Relaxed surfaces of BaSr2TiO5 (P4/ncc)

Miller indices refer to the conventional cell with roughly a = 7.1 Å, c = 11.6 Å. A slab's termination, or an adsorbate's site, needn't be the most stable one. Unless it was free, the lattice is the bulk crystal's, which may come from another functional.

A (101) slab (8 Ba, 40 O, 16 Sr and 8 Ti atoms), relaxed in RPBE with the first 40 atoms held:
72
Lattice="7.336 0 0 0 13.7731 0 0 0 28.38" pbc="T T F"
O 5.502 12.999 10.89
O 6.268 8.557 11.004
O 1.068 11.174 11.167
O 1.834 6.733 11.281
O 3.04 1.437 11.376
O 1.068 3.618 12.23
Sr 6.934 5.66 12.297
Sr 3.266 12.546 12.297
Ti 1.834 2.002 12.638
Ba 5.502 1.968 12.616
Ti 5.502 8.889 12.638
O 4.296 10.271 12.602
O 0.628 0.62 12.673
Ba 1.834 8.924 12.66
Sr 3.266 5.231 12.978
O 4.736 7.273 13.046
Sr 6.934 12.118 12.978
O 6.708 9.455 13.899
O 5.502 4.159 13.995
O 4.736 13.49 14.109
O 2.6 2.334 14.271
O 1.834 11.666 14.385
O 0.628 6.37 14.481
O 2.6 8.551 15.334
Sr 0.402 3.706 15.402
Sr 4.07 10.593 15.402
Ti 5.502 0.049 15.742
O 6.708 1.431 15.706
Ti 1.834 6.935 15.742
Ba 5.502 6.901 15.72
Ba 1.834 0.083 15.764
O 3.04 5.553 15.778
Sr 4.07 3.278 16.083
Sr 0.402 10.164 16.083
O 6.268 12.206 16.15
O 4.296 0.614 17.004
O 5.502 9.091 17.099
O 6.268 4.65 17.213
O 1.068 7.267 17.376
O 1.834 2.825 17.49
O 3.944 5.006 8.549
O 0.311 10.228 8.521
O 1.729 1.614 8.617
O 2.93 12.115 9.111
Sr 3.793 0.708 9.151
Ba 1.656 3.903 9.184
O 6.81 5.469 9.252
Sr 0.553 7.748 9.359
O 5.774 2.468 9.481
Ti 5.368 4.305 9.45
Ti 1.766 10.746 9.506
Ba 5.329 10.84 9.602
O 2.77 9.177 9.687
Sr 0.145 0.514 9.884
Sr 3.978 7.036 10.127
O 4.817 4.77 11.143
O 2.519 11.054 17.237
Sr 3.358 8.788 18.253
Sr 7.191 1.537 18.496
O 4.566 6.647 18.693
Ba 2.007 4.984 18.778
Ti 5.57 5.078 18.874
Ti 1.968 11.52 18.93
O 1.562 13.356 18.899
Sr 6.783 8.077 19.021
O 0.526 10.355 19.128
Sr 3.543 1.343 19.229
Ba 5.68 11.921 19.196
O 4.406 3.709 19.269
O 5.607 0.437 19.763
O 3.392 10.818 19.831
O 7.025 5.596 19.859

A (101) slab (8 Ba, 40 O, 16 Sr and 8 Ti atoms), relaxed in RPBE with the first 52 atoms held:
72
Lattice="7.336 0 0 0 13.7731 0 0 0 28.38" pbc="T T F"
O 3.944 5.006 7.299
O 0.311 10.228 7.271
O 1.729 1.614 7.367
Sr 3.793 0.708 7.901
Ba 1.656 3.903 7.934
O 2.93 12.115 7.861
O 6.81 5.469 8.002
Sr 0.553 7.748 8.109
O 5.774 2.468 8.231
Ti 5.368 4.305 8.2
Ti 1.766 10.746 8.256
O 2.77 9.177 8.437
Ba 5.329 10.84 8.352
Sr 0.145 0.514 8.634
Sr 3.978 7.036 8.877
O 5.502 12.999 9.64
O 6.268 8.557 9.754
O 4.817 4.77 9.893
O 1.068 11.174 9.917
O 1.834 6.733 10.031
O 3.04 1.437 10.126
O 1.068 3.618 10.98
Sr 6.934 5.66 11.047
Sr 3.266 12.546 11.047
O 0.628 0.62 11.423
Ti 1.834 2.002 11.388
Ba 5.502 1.968 11.366
Ba 1.834 8.924 11.41
Ti 5.502 8.889 11.388
O 4.296 10.271 11.352
Sr 3.266 5.231 11.728
Sr 6.934 12.118 11.728
O 4.736 7.273 11.796
O 6.708 9.455 12.649
O 5.502 4.159 12.745
O 4.736 13.49 12.859
O 2.6 2.334 13.021
O 1.834 11.666 13.135
O 0.628 6.37 13.231
O 2.6 8.551 14.084
Sr 0.402 3.706 14.152
Sr 4.07 10.593 14.152
Ti 5.502 0.049 14.492
Ba 1.834 0.083 14.514
O 6.708 1.431 14.456
O 3.04 5.553 14.528
Ti 1.834 6.935 14.492
Ba 5.502 6.901 14.47
Sr 4.07 3.278 14.833
Sr 0.402 10.164 14.833
O 6.268 12.206 14.9
O 4.296 0.614 15.754
O 6.115 4.613 15.898
O 5.452 9.147 15.894
O 2.505 11.071 15.986
O 1.146 7.313 16.175
O 1.781 2.867 16.327
Sr 3.323 8.793 17.02
Sr 7.18 1.529 17.273
O 4.55 6.65 17.447
Ba 2.029 5.007 17.588
Ti 5.539 5.073 17.605
O 1.551 13.374 17.646
Ti 1.943 11.533 17.679
Sr 6.768 8.088 17.77
O 0.502 10.367 17.87
Ba 5.641 11.911 17.92
Sr 3.528 1.347 17.994
O 4.397 3.719 18.079
O 5.583 0.425 18.523
O 7.018 5.596 18.551
O 3.354 10.832 18.593

A (101) slab with H added as an adsorbate (8 Ba, 1 H, 40 O, 16 Sr and 8 Ti atoms), relaxed in RPBE with the first 52 atoms held:
73
Lattice="7.336 0 0 0 13.7731 0 0 0 28.38" pbc="T T F"
O 3.944 5.006 7.299
O 0.311 10.228 7.271
O 1.729 1.614 7.367
Sr 3.793 0.708 7.901
Ba 1.656 3.903 7.934
O 2.93 12.115 7.861
O 6.81 5.469 8.002
Sr 0.553 7.748 8.109
O 5.774 2.468 8.231
Ti 5.368 4.305 8.2
Ti 1.766 10.746 8.256
O 2.77 9.177 8.437
Ba 5.329 10.84 8.352
Sr 0.145 0.514 8.634
Sr 3.978 7.036 8.877
O 5.502 12.999 9.64
O 6.268 8.557 9.754
O 4.817 4.77 9.893
O 1.068 11.174 9.917
O 1.834 6.733 10.031
O 3.04 1.437 10.126
O 1.068 3.618 10.98
Sr 6.934 5.66 11.047
Sr 3.266 12.546 11.047
O 0.628 0.62 11.423
Ti 1.834 2.002 11.388
Ba 5.502 1.968 11.366
Ba 1.834 8.924 11.41
Ti 5.502 8.889 11.388
O 4.296 10.271 11.352
Sr 3.266 5.231 11.728
Sr 6.934 12.118 11.728
O 4.736 7.273 11.796
O 6.708 9.455 12.649
O 5.502 4.159 12.745
O 4.736 13.49 12.859
O 2.6 2.334 13.021
O 1.834 11.666 13.135
O 0.628 6.37 13.231
O 2.6 8.551 14.084
Sr 0.402 3.706 14.152
Sr 4.07 10.593 14.152
Ti 5.502 0.049 14.492
Ba 1.834 0.083 14.514
O 6.708 1.431 14.456
O 3.04 5.553 14.528
Ti 1.834 6.935 14.492
Ba 5.502 6.901 14.47
Sr 4.07 3.278 14.833
Sr 0.402 10.164 14.833
O 6.268 12.206 14.9
O 4.296 0.614 15.754
O 6.169 4.657 15.846
O 5.403 9.239 15.982
O 2.5 11.1 15.97
O 1.12 7.342 16.165
O 1.746 2.815 16.321
Sr 3.268 8.771 17.044
Sr 7.108 1.682 17.259
O 4.522 6.619 17.401
Ti 5.545 5.065 17.542
O 1.439 13.393 17.543
Ti 1.9 11.571 17.642
Ba 5.579 11.802 17.635
Ba 1.996 4.969 17.671
Sr 6.75 8.073 17.805
O 0.455 10.403 17.818
O 4.474 3.607 17.898
Sr 3.299 1.407 17.953
O 6.986 5.63 18.511
O 3.336 10.916 18.559
O 5.484 0.437 18.739
H 5.722 0.54 19.676
